Relaxed surfaces of Ru2RhGe3 (P212121)

Miller indices refer to the conventional cell with roughly a = 14.6 Å, b = 4.8 Å, c = 4.8 Å. A slab's termination, or an adsorbate's site, needn't be the most stable one. Unless it was free, the lattice is the bulk crystal's, which may come from another functional.

A (310) slab (36 Ge, 12 Rh and 24 Ru atoms, net moment 2.3 μB), relaxed in r2SCAN:
72
Lattice="4.8673 0 0 0 20.6613 0 0 0 24.2252" pbc="T T F"
Ge 1.71 1.594 7.253
Ge 1.679 8.63 7.253
Ge 1.722 15.368 7.262
Ge 0.72 5.786 7.846
Ge 0.651 12.699 7.805
Ge 0.72 19.527 7.801
Ru 4.243 0.928 7.959
Rh 4.225 7.876 7.952
Ru 4.215 14.767 7.961
Ru 3.071 5.35 8.681
Rh 3.047 12.262 8.714
Ru 3.073 19.126 8.695
Ru 0.748 3.47 8.786
Ru 0.712 10.427 8.772
Rh 0.735 17.251 8.762
Ge 3.249 2.964 9.143
Ge 3.232 9.865 9.222
Ge 3.246 16.744 9.299
Rh 1.822 0.896 9.621
Ru 1.804 7.813 9.594
Ru 1.804 14.687 9.635
Ge 4.083 0.089 10.212
Ge 4.071 6.985 10.167
Ge 4.083 13.916 10.192
Ge 1.61 5.184 10.616
Ge 1.585 12.066 10.638
Ge 1.613 18.952 10.633
Rh 4.178 4.333 11.233
Ge 0.782 9.319 11.212
Ge 0.829 2.408 11.251
Ru 4.149 11.267 11.268
Ge 0.791 16.184 11.269
Ru 4.198 18.141 11.288
Ru 0.665 0.022 12.143
Ru 3.098 1.752 12.082
Ru 0.623 6.914 12.115
Rh 3.063 8.65 12.058
Ru 3.057 15.522 12.11
Rh 0.63 13.785 12.167
Ru 1.764 4.294 12.937
Ge 3.225 6.252 12.956
Ru 1.716 11.168 12.957
Ge 3.215 13.116 13.014
Rh 1.744 18.102 12.992
Ge 3.262 20.027 12.974
Ge 4.046 3.484 13.592
Ge 4.019 10.369 13.587
Ge 4.043 17.251 13.609
Ge 1.649 1.686 14.014
Ge 1.649 8.519 14.033
Ge 1.637 15.451 14.058
Rh 4.256 0.878 14.604
Ru 4.238 7.748 14.59
Ru 4.238 14.622 14.631
Ge 0.812 5.691 14.926
Ge 0.798 12.57 15.003
Ge 0.815 19.471 15.082
Ru 3.181 18.965 15.439
Ru 0.639 3.309 15.531
Rh 3.168 5.184 15.463
Rh 0.614 10.174 15.511
Ru 3.146 12.008 15.454
Ru 0.638 17.086 15.544
Ru 1.809 0.846 16.266
Ru 1.781 7.669 16.264
Rh 1.791 14.559 16.274
Ge 3.154 2.908 16.424
Ge 3.085 9.737 16.421
Ge 3.154 16.65 16.379
Ge 4.144 0.18 16.972
Ge 4.156 7.068 16.963
Ge 4.113 13.805 16.972

A (301) slab (36 Ge, 12 Rh and 24 Ru atoms, net moment 1.8 μB), relaxed in r2SCAN:
72
Lattice="4.8656 0 0 0 20.665 0 0 0 24.2211" pbc="T T F"
Ge 1.693 1.701 7.23
Ge 1.674 8.532 7.277
Ge 1.748 15.295 7.259
Ge 0.688 5.774 7.82
Ge 0.667 12.634 7.8
Ge 0.734 19.525 7.825
Rh 4.247 0.951 7.951
Ru 4.19 7.829 7.958
Ru 4.24 14.717 7.957
Ru 3.061 5.361 8.71
Rh 3.046 12.218 8.703
Ru 3.088 19.084 8.678
Ru 0.732 3.483 8.767
Ru 0.723 10.373 8.799
Rh 0.745 17.226 8.755
Ge 3.231 2.95 9.172
Ge 3.229 9.835 9.248
Ge 3.263 16.706 9.25
Ru 1.819 0.877 9.573
Rh 1.762 7.774 9.626
Ru 1.84 14.667 9.642
Ge 4.079 0.057 10.169
Ge 4.045 6.997 10.21
Ge 4.114 13.855 10.186
Ge 1.586 5.142 10.626
Ge 1.585 12.064 10.636
Ge 1.638 18.894 10.62
Ge 0.817 2.386 11.207
Rh 4.152 4.308 11.26
Ge 0.747 9.269 11.266
Ru 4.157 11.252 11.271
Ge 0.822 16.149 11.267
Ru 4.206 18.088 11.252
Ru 3.076 1.702 12.05
Ru 0.612 6.84 12.149
Ru 3.045 8.636 12.072
Rh 3.098 15.491 12.112
Rh 0.665 20.65 12.109
Ru 0.643 13.774 12.171
Ru 1.724 4.225 12.95
Ge 3.18 6.208 12.955
Rh 1.719 11.169 12.961
Ge 3.25 13.09 13.014
Ru 1.773 18.054 12.969
Ge 3.255 19.993 12.954
Ge 4.018 3.413 13.585
Ge 4.019 10.335 13.595
Ge 4.071 17.247 13.601
Ge 1.681 1.621 14.035
Ge 1.612 8.479 14.012
Ge 1.647 15.419 14.053
Ru 4.273 0.809 14.579
Rh 4.195 7.702 14.595
Ru 4.252 14.6 14.648
Ge 0.796 5.642 14.973
Ge 0.798 12.526 15.049
Ge 0.83 19.435 14.972
Ru 3.155 5.104 15.422
Rh 0.613 3.259 15.518
Ru 0.629 10.116 15.511
Ru 3.164 11.994 15.455
Ru 0.655 17.057 15.543
Rh 3.178 18.915 15.466
Ru 1.807 0.76 16.264
Ru 1.757 7.648 16.263
Rh 1.814 14.526 16.27
Ge 3.1 2.842 16.421
Ge 3.12 9.702 16.401
Ge 3.167 16.617 16.397
Ge 4.107 6.945 16.945
Ge 4.181 0.181 16.962
Ge 4.126 13.776 16.991

A (100) slab (12 Ge, 4 Rh and 8 Ru atoms, net moment 0.6 μB), relaxed in r2SCAN with the first 8 atoms held:
24
Lattice="4.8656 0 0 0 4.8673 0 0 0 27.8169" pbc="T T F"
Ru 1.829 4.27 12.083
Ge 0.804 1.642 12.271
Ge 4.088 4.077 13.091
Rh 3.053 1.819 13.295
Ru 0.621 0.628 14.521
Ge 1.623 3.241 14.689
Ge 3.243 0.807 15.553
Ru 4.244 3.061 15.721
Ge 0.919 1.689 7.448
Ru 1.628 4.108 7.558
Ge 4.046 4.192 7.953
Ru 3.245 1.813 8.412
Rh 0.631 0.698 9.76
Ge 1.646 3.204 9.817
Ge 3.223 0.789 10.633
Ru 4.255 3.044 10.867
Rh 1.813 4.213 16.941
Ge 0.752 1.615 17.15
Ru 3.027 1.739 18.026
Ge 4.058 4.069 17.999
Ru 0.765 0.584 19.369
Ge 1.624 3.1 19.776
Ge 3.25 0.637 20.288
Rh 4.084 3.059 20.263

A (011) slab (36 Ge, 12 Rh and 24 Ru atoms), relaxed in r2SCAN:
72
Lattice="6.8822 0 0 0 14.6228 0 0 0 24.2457" pbc="T T F"
Ge 5.256 1.713 7.257
Ge 5.255 6.497 7.252
Ge 5.199 11.515 7.295
Ge 1.111 0.695 7.818
Ge 1.081 5.639 7.81
Ge 1.155 10.413 7.872
Ru 5.955 4.198 7.968
Rh 5.929 9.152 7.99
Ru 5.92 13.986 7.967
Ru 1.523 3.081 8.69
Ru 1.548 7.951 8.738
Rh 1.567 12.802 8.711
Ru 3.399 0.737 8.789
Rh 3.386 5.597 8.756
Ru 3.416 10.482 8.817
Ge 3.914 3.246 9.218
Ge 3.938 8.117 9.218
Ge 3.951 13.007 9.266
Rh 5.999 1.813 9.619
Ru 5.947 6.689 9.62
Ru 6.011 11.552 9.634
Ge 6.784 4.092 10.206
Ge 6.786 8.942 10.225
Ge 6.799 13.827 10.182
Ge 1.722 1.594 10.609
Ge 1.719 6.476 10.642
Ge 1.752 11.358 10.669
Ge 4.488 0.817 11.243
Ru 2.523 4.177 11.241
Ge 4.471 5.679 11.273
Rh 2.561 9.06 11.303
Ge 4.514 10.532 11.261
Ru 2.567 13.919 11.285
Ru 6.881 0.632 12.119
Ru 5.145 3.088 12.077
Ru 5.168 7.943 12.127
Rh 5.167 12.82 12.079
Rh 0 5.509 12.167
Ru 0.022 10.399 12.169
Rh 2.606 1.749 12.943
Ge 0.653 3.221 12.985
Ru 2.6 6.608 12.961
Ge 0.679 8.129 13.003
Ru 2.644 11.488 13.005
Ge 0.696 12.99 12.973
Ge 3.415 4.047 13.577
Ge 3.445 8.905 13.637
Ge 3.448 13.787 13.604
Ge 5.263 1.63 14.021
Ge 5.265 11.403 14.04
Ge 5.25 6.516 14.064
Ru 6.038 4.24 14.612
Rh 6.051 9.124 14.627
Ru 6.103 14.001 14.626
Ge 1.229 0.805 15.028
Ge 1.216 5.695 14.98
Ge 1.253 10.558 15.027
Ru 1.751 3.171 15.429
Ru 3.619 0.64 15.507
Rh 3.6 5.491 15.535
Ru 1.768 8.049 15.457
Rh 1.781 12.909 15.49
Ru 3.644 10.392 15.556
Rh 6.121 1.84 16.256
Ru 6.13 6.675 16.279
Ru 6.094 11.51 16.278
Ge 4.012 3.102 16.374
Ge 4.056 8.007 16.428
Ge 4.087 12.95 16.436
Ge 6.85 4.203 16.951
Ge 6.793 9.025 16.989
Ge 6.794 13.809 16.994

A (001) slab (36 Ge, 12 Rh and 24 Ru atoms, net moment 0.8 μB), relaxed in r2SCAN:
72
Lattice="4.8656 0 0 0 14.6228 0 0 0 27.8265" pbc="T T F"
Ge 1.737 4.002 7.534
Ge 1.776 8.865 7.487
Ge 1.714 13.748 7.517
Ru 4.153 3.198 7.594
Ru 4.21 8.104 7.579
Rh 4.155 12.973 7.563
Ge 4.215 5.685 8.024
Ge 4.12 10.552 8.038
Ge 4.15 0.797 8.068
Rh 1.79 1.623 8.445
Ru 1.832 6.518 8.463
Ru 1.787 11.414 8.465
Ge 3.209 3.254 9.838
Ru 0.707 4.245 9.821
Ge 3.239 8.133 9.812
Rh 0.727 9.143 9.801
Ge 3.164 12.997 9.831
Ru 0.647 14.009 9.796
Ge 0.773 1.666 10.687
Ge 0.803 6.533 10.671
Ge 0.809 11.418 10.695
Ru 3.048 0.627 10.893
Rh 3.074 5.509 10.884
Ru 3.084 10.389 10.883
Ru 4.197 3.062 12.128
Ru 4.253 7.928 12.089
Rh 4.196 12.799 12.12
Ge 1.614 4.095 12.273
Ge 1.665 8.94 12.263
Ge 1.61 13.829 12.259
Ge 4.049 0.809 13.123
Ge 4.091 5.685 13.125
Ge 4.052 10.538 13.132
Rh 1.792 1.837 13.292
Ru 1.83 6.708 13.327
Ru 1.79 11.576 13.285
Ru 0.643 4.265 14.541
Rh 0.641 9.148 14.535
Ru 0.603 14.019 14.499
Ge 3.246 3.226 14.694
Ge 3.25 8.121 14.703
Ge 3.207 12.997 14.701
Ge 0.768 1.628 15.564
Ge 0.823 6.518 15.567
Ge 0.818 11.406 15.553
Ru 3.045 0.617 15.738
Rh 3.102 5.488 15.706
Ru 3.101 10.374 15.698
Ru 4.215 3.078 16.944
Ru 4.251 7.939 16.934
Rh 4.225 12.821 16.943
Ge 1.624 4.106 17.131
Ge 1.66 8.978 17.14
Ge 1.629 13.845 17.156
Ge 4.06 0.822 18.015
Rh 1.706 1.832 18.026
Ge 4.134 5.685 17.995
Ru 1.786 6.698 18.031
Ge 4.09 10.565 17.988
Ru 1.726 11.556 18.005
Ru 0.646 4.103 19.361
Rh 0.642 8.935 19.381
Ru 0.601 13.829 19.363
Ge 3.178 3.241 19.789
Ge 3.149 8.108 19.759
Ge 3.084 12.996 19.802
Ru 3.088 0.792 20.248
Ru 3.145 10.509 20.232
Ge 0.656 1.554 20.34
Rh 3.144 5.662 20.263
Ge 0.719 6.437 20.31
Ge 0.695 11.313 20.293

A (201) slab (36 Ge, 12 Rh and 24 Ru atoms), relaxed in r2SCAN:
72
Lattice="4.8656 0 0 0 17.5667 0 0 0 26.39" pbc="T T F"
Ge 1.671 1.047 7.195
Ge 0.725 15.735 7.293
Rh 4.216 0.22 7.751
Rh 0.66 13.34 7.987
Ru 3.077 15.11 8.068
Ru 1.876 10.458 8.223
Ge 3.144 12.622 8.162
Ge 4.248 9.62 8.345
Ge 0.656 4.985 8.499
Ge 1.786 7.907 8.565
Ru 0.709 2.56 8.998
Ru 4.303 7.093 9.075
Ge 3.204 1.985 9.29
Ru 3.045 4.451 9.309
Ru 1.784 17.395 9.361
Ge 4.061 16.521 9.772
Ge 1.603 14.628 9.925
Ge 0.792 11.756 9.991
Ru 4.146 13.663 10.359
Ru 0.674 9.319 10.502
Rh 1.813 6.659 10.716
Rh 3.058 10.991 10.759
Ge 4.091 5.699 11.082
Ge 3.262 8.568 11.088
Ge 0.834 1.025 11.219
Ge 1.598 3.821 11.151
Rh 4.158 2.89 11.622
Rh 0.618 16.062 11.72
Ru 3.066 0.158 11.976
Ru 1.778 13.328 12.045
Ge 3.222 15.274 12.37
Ge 4.063 12.405 12.488
Ge 0.776 7.687 12.729
Ge 1.613 10.565 12.681
Ru 0.623 5.206 13.001
Ru 4.195 9.652 13.127
Ru 1.762 2.485 13.263
Ru 3.056 6.931 13.389
Ge 4.046 1.573 13.709
Ge 3.209 4.451 13.661
Ge 1.63 17.3 13.902
Ge 0.79 14.43 14.02
Ru 4.211 16.376 14.345
Ru 0.633 11.98 14.414
Rh 3.051 13.642 14.67
Rh 1.725 9.248 14.768
Ge 4.031 8.317 15.239
Ge 3.267 11.112 15.171
Ge 0.829 3.569 15.302
Ge 1.658 6.439 15.308
Rh 0.625 1.147 15.631
Rh 4.246 5.478 15.674
Ru 3.107 2.819 15.888
Ru 1.714 16.041 16.031
Ge 3.225 0.381 16.399
Ge 4.036 15.076 16.465
Ge 1.628 13.183 16.618
Ru 4.217 12.309 17.029
Ru 0.612 7.686 17.081
Ge 0.771 10.153 17.1
Ru 1.87 5.045 17.315
Ru 3.142 9.578 17.392
Ge 4.218 4.231 17.825
Ge 3.088 7.152 17.891
Ge 1.816 2.517 18.045
Ru 4.309 1.679 18.167
Ge 0.711 17.082 18.228
Ru 0.644 14.595 18.322
Rh 3.093 16.364 18.403
Rh 1.784 11.918 18.639
Ge 3.158 13.969 19.097
Ge 4.104 11.09 19.195

A (010) slab (36 Ge, 12 Rh and 24 Ru atoms, net moment 0.6 μB), relaxed in r2SCAN:
72
Lattice="4.8673 0 0 0 14.6228 0 0 0 27.809" pbc="T T F"
Ge 1.586 8.002 7.497
Ge 1.515 12.884 7.485
Ru 0.745 0.672 7.556
Ge 1.573 3.094 7.555
Rh 0.781 5.54 7.58
Ru 0.805 10.454 7.578
Ge 3.26 10.407 7.933
Ge 3.211 0.714 8.022
Ge 3.23 5.593 8.11
Rh 4.043 12.78 8.424
Ru 4.07 3.075 8.474
Ru 4.111 7.943 8.461
Ge 0.784 1.635 9.812
Ru 1.812 4.192 9.838
Ge 0.808 6.534 9.829
Rh 1.827 9.045 9.784
Ge 0.838 11.418 9.814
Ru 1.83 13.922 9.784
Ge 4.098 4.068 10.701
Ge 4.104 8.954 10.686
Ge 4.106 13.801 10.651
Rh 3.047 1.795 10.869
Ru 3.051 6.685 10.888
Ru 3.087 11.54 10.874
Ru 0.587 0.622 12.093
Rh 0.611 5.546 12.124
Ru 0.648 10.393 12.102
Ge 1.652 12.984 12.238
Ge 1.64 3.248 12.275
Ge 1.649 8.118 12.266
Ge 3.214 0.802 13.104
Ge 3.221 5.704 13.15
Ge 3.26 10.535 13.104
Ru 4.252 3.06 13.273
Ru 4.279 7.961 13.301
Rh 4.265 12.798 13.295
Ru 1.818 4.252 14.536
Rh 1.832 9.136 14.514
Ru 1.846 13.973 14.508
Ge 0.787 1.607 14.66
Ge 0.781 6.51 14.705
Ge 0.826 11.399 14.705
Ge 4.074 4.063 15.534
Ge 4.083 13.816 15.543
Ge 4.085 8.95 15.571
Rh 3.045 1.765 15.685
Ru 3.021 6.689 15.716
Ru 3.082 11.541 15.707
Ru 0.617 0.627 16.921
Rh 0.613 5.517 16.94
Ru 0.654 10.394 16.935
Ge 1.665 3.243 17.108
Ge 1.671 12.98 17.124
Ge 1.673 8.133 17.158
Ge 3.241 0.778 17.98
Ru 4.246 3.12 17.971
Ge 3.218 5.676 17.997
Ru 4.263 8.013 18.025
Ge 3.272 10.517 17.995
Rh 4.261 12.889 18.026
Ru 1.636 4.237 19.335
Ru 1.678 13.991 19.348
Rh 1.609 9.154 19.385
Ge 0.796 1.719 19.699
Ge 0.777 6.597 19.787
Ge 0.827 11.527 19.876
Rh 3.215 1.772 20.229
Ru 3.239 11.48 20.231
Ge 4.006 4.217 20.254
Ru 3.179 6.639 20.253
Ge 3.949 9.05 20.324
Ge 4.02 13.932 20.312

A (210) slab (36 Ge, 12 Rh and 24 Ru atoms, net moment 0.8 μB), relaxed in r2SCAN:
72
Lattice="4.8673 0 0 0 17.5648 0 0 0 27.5256" pbc="T T F"
Ge 0.781 17.125 7.523
Ge 1.702 12.894 7.604
Rh 3.241 16.777 8.27
Rh 4.207 12.361 8.406
Ru 1.633 1.537 8.696
Ge 0.734 10.32 8.69
Ru 0.717 14.982 8.715
Ge 1.745 6.279 8.86
Ge 4.033 1.458 8.994
Ge 3.224 14.56 9.264
Ru 3.083 10.062 9.615
Ge 0.832 3.673 9.66
Ru 4.273 5.642 9.684
Ru 0.755 8.258 10.076
Ru 1.81 12.62 10.076
Ge 1.586 17.068 10.108
Ge 3.275 7.854 10.597
Ru 3.007 3.213 10.822
Ge 4.091 11.952 10.763
Ru 4.192 16.35 10.897
Rh 0.57 1.583 11.252
Rh 1.865 5.883 11.321
Ge 0.8 14.458 11.297
Ge 1.623 10.341 11.539
Ge 4.106 5.144 12.002
Ge 3.186 1.105 12.089
Rh 4.205 9.655 12.339
Rh 3.057 14.001 12.312
Ru 1.763 16.703 12.544
Ge 0.809 7.707 12.621
Ru 0.592 12.349 12.734
Ge 1.604 3.627 12.757
Ge 4.022 16.035 13.316
Ru 4.208 2.928 13.526
Ru 3.063 7.268 13.578
Ge 3.198 11.893 13.638
Ge 0.765 0.977 13.888
Ru 0.629 5.601 13.947
Ru 1.775 9.941 14
Ge 1.588 14.399 14.21
Ru 3.026 0.52 14.791
Ge 4.037 9.243 14.768
Ge 3.243 5.162 14.904
Ru 4.197 13.731 14.982
Rh 1.771 3.214 15.187
Rh 0.624 16.433 15.214
Ge 0.752 11.764 15.436
Ge 1.673 7.725 15.523
Ge 4.056 2.528 15.987
Rh 4.299 6.986 16.205
Ge 3.234 15.976 16.229
Rh 3.003 11.286 16.273
Ru 1.758 14.084 16.629
Ru 0.574 9.657 16.703
Ge 1.657 0.917 16.763
Ge 0.842 5.015 16.928
Ru 4.244 0.249 17.45
Ge 4.02 13.366 17.418
Ru 3.189 4.611 17.45
Ru 1.839 7.227 17.841
Ru 0.649 2.807 17.91
Ge 3.266 9.196 17.865
Ge 0.79 15.874 18.262
Ge 1.599 11.411 18.531
Ge 4.179 6.59 18.666
Ge 3.168 2.549 18.835
Ru 4.066 11.332 18.829
Ru 3.15 15.452 18.811
Rh 1.774 0.509 19.12
Rh 0.807 13.657 19.256
Ge 4.136 17.54 19.921
Ge 3.215 13.309 20.003

A (111) slab (48 Ge, 16 Rh and 32 Ru atoms, net moment 1 μB), relaxed in r2SCAN with the first 45 atoms held:
96
Lattice="6.8822 0 0 3.4399 15.0222 0 0 0 28.9414" pbc="T T F"
Ge 8.614 14.38 11.637
Ge 3.447 1.877 11.683
Ru 2.573 4.546 11.714
Ru 6.889 8.313 11.744
Ru 9.476 12.055 11.722
Ge 4.571 13.444 12.036
Ge 7.478 5.929 12.053
Rh 5.168 10.682 12.265
Ru 6.003 1.779 12.83
Ge 5.156 4.104 12.773
Ge 3.436 6.589 12.827
Ru 2.607 9.288 12.838
Ru 6.88 13.064 12.828
Ge 1.113 3.168 13.17
Ge 7.497 10.683 13.153
Ru 1.72 0.418 13.375
Ge 5.163 8.864 13.909
Ge 3.453 11.343 13.927
Rh 9.479 14.046 13.95
Rh 3.441 2.771 13.965
Rh 6.013 6.533 13.957
Ge 4.022 0.378 14.275
Ge 8.03 7.89 14.27
Ru 1.729 5.154 14.523
Ge 6.889 1.088 15.032
Ge 5.174 13.592 14.986
Ru 6.016 3.758 15.063
Ru 3.449 7.525 15.094
Ru 6.036 11.267 15.072
Ge 4.038 5.141 15.402
Ge 8.014 12.656 15.385
Rh 8.611 9.894 15.615
Ge 1.716 3.315 16.122
Ru 2.563 0.99 16.18
Ge 6.878 5.801 16.177
Ru 6.049 8.499 16.188
Ru 3.441 12.276 16.178
Ge 4.555 2.379 16.52
Ge 4.057 9.894 16.503
Ru 8.602 14.652 16.724
Rh 6.884 1.983 17.314
Rh 2.573 5.745 17.307
Ge 8.605 8.076 17.259
Ge 6.895 10.555 17.276
Rh 6.039 13.257 17.299
Ge 5.211 10.697 7.34
Rh 6.017 8.319 7.502
Ge 8.161 9.398 7.559
Ru 1.621 6.879 8.01
Ge 4.016 6.805 8.342
Ge 1.828 0.276 8.37
Ru 5.951 12.877 8.487
Ru 6.023 5.528 8.566
Ru 3.484 9.244 8.565
Ge 8.057 14.153 8.633
Rh 8.513 11.522 8.925
Ge 1.642 4.75 9.22
Ru 2.513 2.463 9.578
Ge 4.554 3.861 9.641
Ge 6.855 7.474 9.564
Ru 6.053 10.136 9.609
Ge 3.986 11.585 9.595
Ru 3.46 13.97 9.602
Ru 5.061 1.193 10.042
Ge 8.651 9.675 10.525
Rh 2.617 7.292 10.618
Ge 6.881 12.197 10.584
Ge 0.528 1.244 10.71
Rh 6.84 3.632 10.676
Rh 6.059 14.811 10.684
Ge 4.547 8.708 10.898
Ru 5.151 5.898 11.174
Ge 4.045 14.601 17.682
Ge 4.604 7.097 17.865
Ru 5.08 4.329 17.977
Ge 3.445 0.25 18.344
Ru 2.587 10.453 18.321
Ge 8.652 12.788 18.287
Ru 6.947 6.769 18.401
Ru 2.484 3.098 18.489
Ge 7.418 4.469 18.852
Rh 5.135 9.212 18.954
Ge 4.624 11.703 19.022
Ru 2.608 7.725 19.449
Ru 7.001 11.47 19.492
Ru 6.062 0.257 19.557
Ge 5.035 2.527 19.556
Ge 3.271 5.229 19.63
Ge 1.217 1.48 19.9
Ge 7.434 9.015 19.859
Ru 5.171 13.847 19.981
Rh 3.485 1.005 20.517
Rh 9.492 12.325 20.492
Ge 3.272 9.793 20.626
Ge 7.417 13.617 20.949
Ge 3.495 14.252 21.62

A (101) slab (36 Ge, 12 Rh and 24 Ru atoms, net moment 1.3 μB), relaxed in r2SCAN with the first 26 atoms held:
72
Lattice="4.8656 0 0 0 15.4116 0 0 0 28.0177" pbc="T T F"
Ru 3.054 13.482 11.571
Ge 1.629 1.791 11.828
Rh 4.246 0.764 11.984
Rh 1.813 4.617 11.971
Ge 4.062 3.589 12.126
Ru 0.621 7.31 12.383
Ge 0.804 9.766 12.635
Ge 3.243 6.388 12.88
Rh 3.053 8.85 13.127
Ge 1.655 12.573 13.368
Ru 4.262 11.555 13.504
Ru 1.812 15.388 13.502
Ge 4.055 14.352 13.657
Ru 0.604 2.677 13.894
Ge 0.778 5.136 14.177
Ge 3.211 1.781 14.395
Ru 3.037 4.24 14.679
Ge 1.623 7.977 14.916
Ru 4.244 6.941 15.071
Ru 1.829 10.774 15.069
Ge 4.088 9.756 15.204
Rh 0.62 13.479 15.446
Ge 0.81 0.53 15.693
Ge 3.236 12.563 15.937
Ru 3.054 15.019 16.189
Ge 1.629 3.328 16.446
Ge 1.749 0.232 7.347
Ge 4.195 2.072 7.523
Rh 1.832 2.875 7.546
Rh 4.203 14.904 7.636
Ge 0.695 8.224 7.983
Ge 3.161 4.993 8.062
Ru 0.692 5.733 8.096
Rh 3.084 7.451 8.587
Ge 1.805 11.046 8.672
Ge 4.175 12.686 8.718
Ru 1.833 13.683 8.923
Ru 4.305 10.138 8.98
Ru 0.704 1.168 9.457
Ge 0.782 3.664 9.599
Ge 3.206 0.207 9.772
Ru 3.081 2.69 10.101
Ge 1.607 6.442 10.271
Ru 4.131 5.416 10.479
Ru 1.827 9.266 10.476
Ge 4.115 8.274 10.603
Rh 0.646 11.944 10.855
Ge 0.807 14.387 11.048
Ge 3.247 11.065 11.266
Rh 4.215 2.332 16.577
Rh 1.684 6.138 16.589
Ge 4.062 5.133 16.808
Ru 0.643 8.837 16.959
Ge 0.83 11.259 17.29
Ge 3.256 7.871 17.457
Rh 3.117 10.374 17.645
Ru 1.706 1.461 17.99
Ge 1.669 14.049 17.965
Ru 4.253 13.036 18.091
Ge 4.051 0.516 18.262
Ru 0.629 4.059 18.557
Ru 3.112 5.829 18.993
Ge 0.714 6.537 19.094
Ge 3.109 3.364 19.2
Ru 4.261 8.638 19.535
Ru 1.87 12.158 19.535
Ge 1.76 9.481 19.62
Ge 4.234 11.238 19.859
Rh 0.595 14.855 19.964
Ge 0.694 1.953 20.253
Ru 3.117 1.178 20.415
Ge 3.079 14.086 20.561

A (311) slab (48 Ge, 16 Rh and 32 Ru atoms), relaxed in r2SCAN with the first 36 atoms held:
96
Lattice="6.8822 0 0 3.4374 17.8996 0 0 0 24.6552" pbc="T T F"
Ge 1.714 1.687 10.842
Ge 8.027 6.623 10.837
Ge 7.494 9.63 10.846
Ge 4.569 12.609 10.843
Ge 8.611 13.627 10.824
Ge 4.017 15.57 10.841
Ge 4.553 0.67 10.861
Ge 4.036 3.649 10.858
Ge 5.16 7.661 10.866
Rh 6.881 0.005 11.449
Ru 6.878 11.96 11.436
Ru 3.447 5.976 11.464
Ge 6.875 3.972 11.823
Ge 3.451 9.953 11.811
Ge 6.884 15.945 11.809
Ru 2.573 0.509 12.837
Rh 2.57 3.497 12.85
Ru 6.046 6.47 12.843
Rh 1.726 7.977 12.834
Ru 6.034 9.454 12.844
Rh 2.594 12.451 12.844
Ru 5.158 13.959 12.832
Ru 9.44 15.425 12.836
Ru 5.169 2.006 12.859
Ge 4.587 4.638 13.648
Ge 5.171 11.642 13.635
Ge 0.596 1.665 13.669
Ge 1.721 5.676 13.678
Ge 4.054 7.646 13.657
Ge 8.011 10.625 13.654
Ge 7.46 13.585 13.652
Ge 4.55 16.585 13.672
Ge 8.594 17.602 13.653
Ru 3.438 9.976 14.247
Ru 6.889 3.991 14.275
Rh 6.879 15.92 14.26
Ru 1.647 0.048 7.445
Ru 6.01 1.421 7.446
Ru 6.103 10.477 7.421
Ru 6.037 13.36 7.438
Ru 2.628 4.533 7.453
Ru 5.083 6.021 7.454
Rh 2.57 7.41 7.474
Rh 8.571 11.971 7.471
Rh 9.526 16.447 7.476
Ge 5.062 15.56 7.735
Ge 1.177 2.628 7.834
Ge 5.083 3.637 7.817
Ge 7.47 5.756 7.762
Ge 4.687 8.546 7.767
Ge 4.071 11.708 7.834
Ge 8.106 14.507 7.839
Ge 7.467 17.663 7.832
Ge 8.492 9.598 7.896
Rh 3.43 2.01 8.775
Ru 6.867 7.95 8.834
Ru 3.461 13.935 8.809
Ge 6.883 0.037 9.118
Ge 3.446 5.956 9.126
Ge 6.861 11.934 9.104
Ru 5.991 2.538 10.023
Ru 1.705 3.947 10.04
Rh 6.075 5.459 10.033
Ru 2.588 8.503 10.04
Rh 5.124 9.922 10.008
Rh 6.02 14.494 10.023
Ru 8.555 15.913 10.039
Ru 6.067 17.417 9.995
Ru 2.624 11.42 10.05
Ge 3.448 1.974 14.588
Ge 6.878 7.971 14.578
Ge 3.446 13.968 14.564
Rh 6.122 1.519 15.69
Ru 2.544 4.586 15.688
Rh 5.13 5.904 15.682
Ru 2.697 7.483 15.686
Rh 5.977 10.543 15.686
Ru 8.564 11.887 15.677
Ru 6.094 13.455 15.687
Ru 9.389 16.494 15.688
Ru 5.125 17.82 15.695
Ge 4.026 11.698 16.41
Ge 1.227 2.613 16.455
Ge 5.059 3.662 16.497
Ge 7.529 5.759 16.516
Ge 4.64 8.563 16.527
Ge 8.55 9.62 16.451
Ge 8.063 14.545 16.472
Ge 5.086 15.585 16.494
Ge 7.479 17.661 16.525
Ru 3.451 2.015 16.91
Ru 6.891 7.991 16.894
Rh 3.433 13.936 16.88
Ge 6.869 0.003 17.594
Ge 3.451 6.004 17.602
Ge 6.906 11.954 17.588
